Relaxed structures from a DFT study of Ni(cyclo[CCHCHCHCH]) adsorbed on Al/Ni-terminated NiAl(110) precovered with 1.8 Ni(Cp) per nm²

They can include metastable forms and reference structures, such as a clean host or a free molecule. Learned potentials proposed many of the starting structures, and made any amorphous part.

A slab (Al56C20H19Ni60), relaxed in rev-vdW-DF2 with the first 56 atoms held:
155
Lattice="14.112 0 0 -4.704 11.6418 0 0 0 25" pbc="T T F"
Ni 0 0 6
Ni 7.056 0 6
Al 4.704 0.832 6
Al 11.76 0.832 6
Ni 2.352 1.663 6
Ni 9.408 1.663 6
Al 0 2.495 6
Al 7.056 2.495 6
Ni 4.704 3.326 6
Ni 11.76 3.326 6
Al 2.352 4.158 6
Al 9.408 4.158 6
Ni 0 4.989 6
Ni 7.056 4.989 6
Al -2.352 5.821 6
Al 4.704 5.821 6
Ni 2.352 6.652 6
Ni 9.408 6.652 6
Al 0 7.484 6
Al 7.056 7.484 6
Ni -2.352 8.316 6
Ni 4.704 8.316 6
Al 2.352 9.147 6
Al 9.408 9.147 6
Ni 0 9.979 6
Ni 7.056 9.979 6
Al -2.352 10.81 6
Al 4.704 10.81 6
Ni 3.528 0 8.037
Ni 10.584 0 8.037
Al 1.176 0.832 8.037
Al 8.232 0.832 8.037
Ni 5.88 1.663 8.037
Ni 12.936 1.663 8.037
Al 3.528 2.495 8.037
Al 10.584 2.495 8.037
Ni 1.176 3.326 8.037
Ni 8.232 3.326 8.037
Al -1.176 4.158 8.037
Al 5.88 4.158 8.037
Ni 3.528 4.989 8.037
Ni 10.584 4.989 8.037
Al 1.176 5.821 8.037
Al 8.232 5.821 8.037
Ni -1.176 6.652 8.037
Ni 5.88 6.652 8.037
Al 3.528 7.484 8.037
Al 10.584 7.484 8.037
Ni 1.176 8.316 8.037
Ni 8.232 8.316 8.037
Al -1.176 9.147 8.037
Al 5.88 9.147 8.037
Ni -3.528 9.979 8.037
Ni 3.528 9.979 8.037
Al 1.176 10.81 8.037
Al 8.232 10.81 8.037
Ni 0.022 0.02 10.043
Al 4.72 0.853 10.029
Al 11.779 0.86 10.028
Ni 9.385 1.63 10.031
Al 7.039 2.483 10.018
Ni 4.708 3.348 10.027
Al 9.385 4.141 10.035
Al 4.704 5.833 10.039
Ni 2.334 6.646 10.043
Al 2.334 9.143 10.031
Al 9.403 9.141 10.025
Ni 7.033 9.986 10.041
Ni 7.074 0.003 10.054
Ni 2.351 1.663 10.055
Al 0.012 2.51 10.068
Ni 11.79 3.392 10.091
Al 2.332 4.153 10.082
Ni -0.031 4.988 10.074
Ni 7.055 4.992 10.077
Al -2.355 5.848 10.14
Ni 9.383 6.641 10.127
Al -0.012 7.484 10.069
Al 7.036 7.487 10.05
Ni -2.319 8.324 10.103
Ni 4.705 8.33 10.053
Ni -0.021 9.985 10.052
Al -2.35 10.826 10.107
Al 4.7 10.804 10.106
Ni 8.16 3.209 11.924
Ni 8.184 8.333 11.928
Ni 3.643 0.138 11.985
Ni 10.697 0.057 11.975
Ni 5.924 1.683 11.974
Ni 12.97 1.699 11.974
Ni 1.12 3.327 12.03
Ni 10.413 4.894 11.999
Ni 3.569 5.023 11.954
Ni 5.85 6.681 11.979
Ni 1.149 8.37 11.973
Ni -3.647 9.924 11.982
Ni 3.404 9.91 11.998
Al 10.587 2.452 12.082
Al 1.218 5.845 12.138
Ni -1.087 6.804 12.132
Al 3.539 2.553 12.16
Al 5.865 4.159 12.208
Al 3.515 7.496 12.156
Al 10.628 7.499 12.176
Al 1.172 10.843 12.165
Al 8.235 10.828 12.156
Al 1.204 0.812 12.279
Al 8.267 0.769 12.299
Al 8.117 5.812 12.302
Al 5.846 9.183 12.28
Al -1.212 9.27 12.29
Al -1.251 4.211 12.358
Ni 4.726 10.797 13.805
Ni -2.348 10.867 13.799
C 9.398 5.59 13.89
Ni 11.549 5.851 13.9
Ni -0.104 5.476 14.062
H 9.436 7.824 14.339
H 9.789 3.47 14.541
H 2.751 5.713 14.631
C 9.82 6.829 14.575
C 9.943 4.534 14.712
H 1.561 3.309 14.918
C 1.771 5.545 15.075
C 1.155 4.261 15.252
H 11.262 0.634 15.448
H 0.03 10.814 15.413
C 9.039 0.306 15.539
C 2.855 0.394 15.498
H 3.236 1.412 15.474
H -1.63 8.677 15.5
H 6.719 9.572 15.497
C -1.933 9.722 15.518
C 5.804 10.159 15.506
C -1.055 10.85 15.47
C 5.718 11.586 15.494
C 1.481 0.004 15.569
H 0.626 0.674 15.624
H 8.638 1.317 15.568
H 4.199 8.585 15.571
C 4.471 9.637 15.551
H 9.931 9.619 15.636
C -3.275 10.217 15.579
H 2.482 10.678 15.607
C 3.567 10.741 15.571
C 0.932 6.532 15.676
C 10.582 6.503 15.728
H 1.125 7.602 15.703
C 10.675 5.086 15.794
C -0.08 4.465 15.923
H -0.784 3.686 16.203
C -0.213 5.871 16.189
H 10.959 7.211 16.463
H 11.183 4.515 16.569
H -1.029 6.344 16.724

A slab (Al56C20H19Ni60), relaxed in rev-vdW-DF2 with the first 56 atoms held:
155
Lattice="14.112 0 0 -4.704 11.6418 0 0 0 25" pbc="T T F"
Ni 0 0 6
Ni 7.056 0 6
Al 4.704 0.832 6
Al 11.76 0.832 6
Ni 2.352 1.663 6
Ni 9.408 1.663 6
Al 0 2.495 6
Al 7.056 2.495 6
Ni 4.704 3.326 6
Ni 11.76 3.326 6
Al 2.352 4.158 6
Al 9.408 4.158 6
Ni 0 4.989 6
Ni 7.056 4.989 6
Al -2.352 5.821 6
Al 4.704 5.821 6
Ni 2.352 6.652 6
Ni 9.408 6.652 6
Al 0 7.484 6
Al 7.056 7.484 6
Ni -2.352 8.316 6
Ni 4.704 8.316 6
Al 2.352 9.147 6
Al 9.408 9.147 6
Ni 0 9.979 6
Ni 7.056 9.979 6
Al -2.352 10.81 6
Al 4.704 10.81 6
Ni 3.528 0 8.037
Ni 10.584 0 8.037
Al 1.176 0.832 8.037
Al 8.232 0.832 8.037
Ni 5.88 1.663 8.037
Ni 12.936 1.663 8.037
Al 3.528 2.495 8.037
Al 10.584 2.495 8.037
Ni 1.176 3.326 8.037
Ni 8.232 3.326 8.037
Al -1.176 4.158 8.037
Al 5.88 4.158 8.037
Ni 3.528 4.989 8.037
Ni 10.584 4.989 8.037
Al 1.176 5.821 8.037
Al 8.232 5.821 8.037
Ni -1.176 6.652 8.037
Ni 5.88 6.652 8.037
Al 3.528 7.484 8.037
Al 10.584 7.484 8.037
Ni 1.176 8.316 8.037
Ni 8.232 8.316 8.037
Al -1.176 9.147 8.037
Al 5.88 9.147 8.037
Ni -3.528 9.979 8.037
Ni 3.528 9.979 8.037
Al 1.176 10.81 8.037
Al 8.232 10.81 8.037
Ni 0.022 0.019 10.044
Al 4.72 0.853 10.029
Al 11.779 0.859 10.028
Ni 9.386 1.63 10.03
Al 7.039 2.482 10.018
Ni 4.708 3.348 10.027
Al 9.385 4.141 10.035
Al 4.704 5.833 10.039
Ni 2.334 6.646 10.042
Al 2.335 9.142 10.03
Al 9.404 9.141 10.025
Ni 7.034 9.985 10.041
Ni 7.075 0.002 10.054
Ni 2.35 1.663 10.056
Al 0.012 2.51 10.069
Ni 11.79 3.391 10.091
Al 2.332 4.153 10.082
Ni -0.031 4.987 10.073
Ni 7.055 4.991 10.077
Al -2.355 5.847 10.141
Ni 9.383 6.64 10.128
Al -0.012 7.483 10.069
Al 7.036 7.486 10.05
Ni -2.319 8.323 10.102
Ni 4.706 8.329 10.053
Ni -0.021 9.984 10.051
Al -2.35 10.825 10.107
Al 4.701 10.803 10.106
Ni 8.161 3.208 11.924
Ni 8.185 8.332 11.928
Ni 3.643 0.137 11.983
Ni 10.699 0.057 11.974
Ni 5.925 1.682 11.974
Ni 12.97 1.697 11.974
Ni 1.121 3.327 12.031
Ni 10.41 4.893 12.001
Ni 3.57 5.022 11.954
Ni 5.85 6.68 11.98
Ni 1.151 8.369 11.973
Ni -3.644 9.924 11.982
Ni 3.405 9.91 11.997
Al 10.587 2.45 12.083
Al 1.219 5.845 12.138
Ni -1.084 6.801 12.133
Al 3.539 2.552 12.16
Al 5.866 4.158 12.209
Al 3.515 7.495 12.157
Al 10.63 7.498 12.177
Al 1.172 10.842 12.163
Al 8.236 10.827 12.157
Al 1.205 0.811 12.28
Al 8.268 0.767 12.298
Al 8.116 5.812 12.302
Al 5.847 9.181 12.28
Al -1.21 9.268 12.289
Al -1.253 4.209 12.355
Ni 4.732 10.794 13.803
Ni -2.343 10.866 13.8
C 9.398 5.589 13.888
Ni 11.552 5.847 13.899
Ni -0.1 5.463 14.061
H 9.441 7.825 14.331
H 9.779 3.471 14.55
H 2.758 5.666 14.629
C 9.825 6.83 14.569
C 9.939 4.535 14.715
H 1.537 3.276 14.922
C 1.776 5.51 15.074
C 1.144 4.235 15.253
H 0.049 10.845 15.4
C 10.217 0.118 15.512
C 8.788 0.191 15.532
C 2.855 0.394 15.5
H 10.903 0.962 15.486
H 3.22 1.418 15.477
H -1.58 8.681 15.494
C 4.69 9.598 15.541
C -1.898 9.721 15.514
H 6.904 9.994 15.519
C 5.887 10.382 15.52
C 3.578 10.494 15.546
C -1.037 10.863 15.463
H 0.622 0.64 15.641
H 8.191 1.1 15.558
H 4.638 8.511 15.557
H 9.968 9.584 15.646
C -3.247 10.196 15.584
H 2.529 10.207 15.556
C -3.217 11.625 15.579
C 0.949 6.508 15.672
C 10.587 6.506 15.723
H 1.156 7.576 15.698
C 10.674 5.088 15.794
C -0.089 4.455 15.925
H -0.802 3.685 16.206
C -0.204 5.863 16.187
H 10.968 7.215 16.455
H 11.179 4.52 16.572
H -1.015 6.348 16.72

A slab (Al56C20H19Ni60), relaxed in rev-vdW-DF2 with the first 56 atoms held:
155
Lattice="14.112 0 0 -4.704 11.6418 0 0 0 25" pbc="T T F"
Ni 0 0 6
Ni 7.056 0 6
Al 4.704 0.832 6
Al 11.76 0.832 6
Ni 2.352 1.663 6
Ni 9.408 1.663 6
Al 0 2.495 6
Al 7.056 2.495 6
Ni 4.704 3.326 6
Ni 11.76 3.326 6
Al 2.352 4.158 6
Al 9.408 4.158 6
Ni 0 4.989 6
Ni 7.056 4.989 6
Al -2.352 5.821 6
Al 4.704 5.821 6
Ni 2.352 6.652 6
Ni 9.408 6.652 6
Al 0 7.484 6
Al 7.056 7.484 6
Ni -2.352 8.316 6
Ni 4.704 8.316 6
Al 2.352 9.147 6
Al 9.408 9.147 6
Ni 0 9.979 6
Ni 7.056 9.979 6
Al -2.352 10.81 6
Al 4.704 10.81 6
Ni 3.528 0 8.037
Ni 10.584 0 8.037
Al 1.176 0.832 8.037
Al 8.232 0.832 8.037
Ni 5.88 1.663 8.037
Ni 12.936 1.663 8.037
Al 3.528 2.495 8.037
Al 10.584 2.495 8.037
Ni 1.176 3.326 8.037
Ni 8.232 3.326 8.037
Al -1.176 4.158 8.037
Al 5.88 4.158 8.037
Ni 3.528 4.989 8.037
Ni 10.584 4.989 8.037
Al 1.176 5.821 8.037
Al 8.232 5.821 8.037
Ni -1.176 6.652 8.037
Ni 5.88 6.652 8.037
Al 3.528 7.484 8.037
Al 10.584 7.484 8.037
Ni 1.176 8.316 8.037
Ni 8.232 8.316 8.037
Al -1.176 9.147 8.037
Al 5.88 9.147 8.037
Ni -3.528 9.979 8.037
Ni 3.528 9.979 8.037
Al 1.176 10.81 8.037
Al 8.232 10.81 8.037
Al 11.761 0.814 10.021
Ni 9.413 1.673 10.026
Ni 4.717 3.328 10.023
Al 9.425 4.166 10.032
Ni 7.048 4.962 10.039
Al 11.755 5.813 10.049
Al -0.017 7.467 10.031
Al 7.041 7.466 10.026
Al -2.349 10.813 10.021
Al 4.72 10.817 10.025
Al 4.74 0.842 10.12
Ni 2.365 1.664 10.072
Al -0.001 2.473 10.097
Al 7.042 2.463 10.122
Ni 11.773 3.32 10.059
Al 2.376 4.176 10.05
Ni -0.017 4.961 10.05
Al 4.695 5.82 10.063
Ni 2.375 6.661 10.073
Ni 9.416 6.658 10.056
Ni -2.373 8.307 10.051
Ni 4.68 8.31 10.059
Al 2.346 9.147 10.117
Al 9.411 9.148 10.109
Ni 0.017 9.986 10.06
Ni 7.082 9.971 10.055
Ni -4.695 11.635 10.088
Ni 2.341 11.636 10.091
Ni 8.331 3.364 11.949
Ni -1.224 11.599 11.95
Ni 12.827 1.526 11.992
Ni 1.224 3.391 11.968
Ni 3.546 5.038 12.041
Ni 10.607 4.992 11.977
Ni -1.22 6.615 11.969
Ni 5.852 6.689 11.972
Ni 1.031 8.21 12.003
Ni 8.12 8.226 11.979
Ni -3.427 10.081 12.004
Ni 3.664 10.062 11.986
Ni 5.932 11.624 11.963
Al 3.481 2.484 12.132
Al 5.953 4.224 12.117
Al 8.306 0.837 12.177
Al 10.596 2.484 12.194
Al 1.167 5.811 12.152
Al 8.246 5.812 12.161
Al 10.564 7.507 12.249
Al -1.196 9.122 12.174
Al 5.886 9.151 12.17
Al 1.125 0.89 12.325
Ni 5.974 1.507 12.266
Al -1.178 4.113 12.253
Al 3.486 7.532 12.279
Al 1.213 10.723 12.286
Al 8.276 10.719 12.33
Ni -0.077 2.555 13.804
Ni 9.444 9.043 13.808
Ni 2.356 9.138 13.782
Ni 4.67 3.46 13.851
C 5.785 1.785 14.15
H 3.78 0.85 14.639
H 7.445 3.261 14.591
C 6.45 2.89 14.833
C 4.517 1.624 14.859
H -0.719 5.022 15.204
H 10.09 6.58 15.214
C -0.445 3.977 15.341
H 7.552 7.517 15.346
C 9.798 7.62 15.347
H 11.67 2.947 15.435
C 0.884 3.46 15.444
H 1.805 4.034 15.358
C 8.458 8.112 15.432
C 12.755 2.882 15.472
H 3.454 7.064 15.485
H 0.775 7.466 15.513
C 2.952 8.03 15.488
C 1.538 8.242 15.513
C -3.426 8.732 15.5
H -2.339 8.687 15.483
C 3.588 9.313 15.487
H 4.66 9.496 15.464
C 1.301 9.652 15.535
C 2.57 10.315 15.517
H 2.723 11.392 15.52
C 8.518 9.524 15.642
H 0.33 10.142 15.575
C -0.595 1.693 15.662
C 0.792 2.048 15.65
C 9.897 9.906 15.681
H 13.107 0.697 15.796
H 1.632 1.372 15.793
H 7.66 10.181 15.77
H -3.828 10.909 15.831
C 4.409 2.619 15.873
C 5.601 3.401 15.853
H 5.83 4.231 16.52
H 3.581 2.744 16.568

A slab (Al56C20H19Ni60), relaxed in rev-vdW-DF2 with the first 56 atoms held:
155
Lattice="14.112 0 0 -4.704 11.6418 0 0 0 25" pbc="T T F"
Ni 0 0 6
Ni 7.056 0 6
Al 4.704 0.832 6
Al 11.76 0.832 6
Ni 2.352 1.663 6
Ni 9.408 1.663 6
Al 0 2.495 6
Al 7.056 2.495 6
Ni 4.704 3.326 6
Ni 11.76 3.326 6
Al 2.352 4.158 6
Al 9.408 4.158 6
Ni 0 4.989 6
Ni 7.056 4.989 6
Al -2.352 5.821 6
Al 4.704 5.821 6
Ni 2.352 6.652 6
Ni 9.408 6.652 6
Al 0 7.484 6
Al 7.056 7.484 6
Ni -2.352 8.316 6
Ni 4.704 8.316 6
Al 2.352 9.147 6
Al 9.408 9.147 6
Ni 0 9.979 6
Ni 7.056 9.979 6
Al -2.352 10.81 6
Al 4.704 10.81 6
Ni 3.528 0 8.037
Ni 10.584 0 8.037
Al 1.176 0.832 8.037
Al 8.232 0.832 8.037
Ni 5.88 1.663 8.037
Ni 12.936 1.663 8.037
Al 3.528 2.495 8.037
Al 10.584 2.495 8.037
Ni 1.176 3.326 8.037
Ni 8.232 3.326 8.037
Al -1.176 4.158 8.037
Al 5.88 4.158 8.037
Ni 3.528 4.989 8.037
Ni 10.584 4.989 8.037
Al 1.176 5.821 8.037
Al 8.232 5.821 8.037
Ni -1.176 6.652 8.037
Ni 5.88 6.652 8.037
Al 3.528 7.484 8.037
Al 10.584 7.484 8.037
Ni 1.176 8.316 8.037
Ni 8.232 8.316 8.037
Al -1.176 9.147 8.037
Al 5.88 9.147 8.037
Ni -3.528 9.979 8.037
Ni 3.528 9.979 8.037
Al 1.176 10.81 8.037
Al 8.232 10.81 8.037
Ni 0.021 0.021 10.043
Al 4.719 0.854 10.029
Al 11.778 0.861 10.028
Ni 9.385 1.631 10.031
Al 7.039 2.483 10.018
Ni 4.707 3.349 10.027
Al 9.384 4.142 10.036
Al 4.703 5.834 10.039
Ni 2.333 6.647 10.043
Al 7.035 7.488 10.05
Al 2.334 9.143 10.031
Al 9.403 9.142 10.025
Ni 7.032 9.987 10.041
Ni 7.074 0.003 10.054
Ni 2.35 1.665 10.055
Al 0.011 2.512 10.068
Ni 11.79 3.393 10.091
Al 2.331 4.154 10.082
Ni -0.032 4.989 10.074
Ni 7.054 4.992 10.077
Al -2.356 5.849 10.14
Ni 9.382 6.642 10.127
Al -0.013 7.485 10.069
Ni -2.32 8.326 10.103
Ni 4.705 8.33 10.053
Ni -0.022 9.986 10.052
Al -2.351 10.827 10.107
Al 4.699 10.805 10.106
Ni 8.159 3.211 11.924
Ni 8.182 8.336 11.927
Ni 3.642 0.141 11.984
Ni 10.696 0.059 11.974
Ni 5.923 1.685 11.974
Ni 12.969 1.702 11.974
Ni 1.119 3.329 12.029
Ni 10.412 4.896 12
Ni 3.567 5.024 11.955
Ni 5.849 6.683 11.979
Ni 1.148 8.371 11.974
Ni -3.647 9.928 11.982
Ni 3.403 9.912 11.998
Al 10.586 2.454 12.083
Al 1.216 5.846 12.139
Ni -1.089 6.808 12.132
Al 3.538 2.555 12.16
Al 5.864 4.161 12.209
Al 3.514 7.497 12.156
Al 10.627 7.503 12.175
Al 1.171 10.844 12.165
Al 8.234 10.831 12.156
Al 1.202 0.815 12.277
Al 8.266 0.771 12.298
Al 8.116 5.814 12.301
Al 5.845 9.185 12.28
Al -1.214 9.273 12.292
Al -1.252 4.215 12.361
Ni 4.726 10.799 13.804
Ni -2.351 10.876 13.799
C 9.394 5.599 13.891
Ni 11.546 5.859 13.901
Ni -0.107 5.484 14.065
H 9.433 7.835 14.333
H 9.784 3.482 14.55
H 2.749 5.714 14.634
C 9.817 6.84 14.572
C 9.939 4.546 14.717
H 1.549 3.315 14.927
C 1.768 5.55 15.078
C 1.148 4.27 15.258
H 0.023 10.856 15.42
C 8.983 0.292 15.536
C 2.838 0.42 15.49
H 11.191 0.717 15.451
H 3.21 1.442 15.46
H -1.62 8.706 15.521
C -1.932 9.748 15.529
H 6.766 9.666 15.501
C 5.825 10.212 15.509
C -1.063 10.884 15.473
C 5.677 11.634 15.495
C 1.466 0.02 15.56
H 0.605 0.683 15.607
H 8.537 1.284 15.563
H 4.293 8.567 15.572
C 4.518 9.631 15.551
H 9.933 9.628 15.641
C -3.278 10.233 15.581
H 2.484 10.58 15.598
C 3.565 10.694 15.566
C 0.932 6.542 15.677
C 10.579 6.519 15.726
H 1.131 7.611 15.702
C 10.671 5.101 15.797
C -0.087 4.479 15.93
H -0.793 3.703 16.212
C -0.215 5.886 16.191
H 10.957 7.229 16.458
H 11.178 4.534 16.574
H -1.03 6.364 16.725
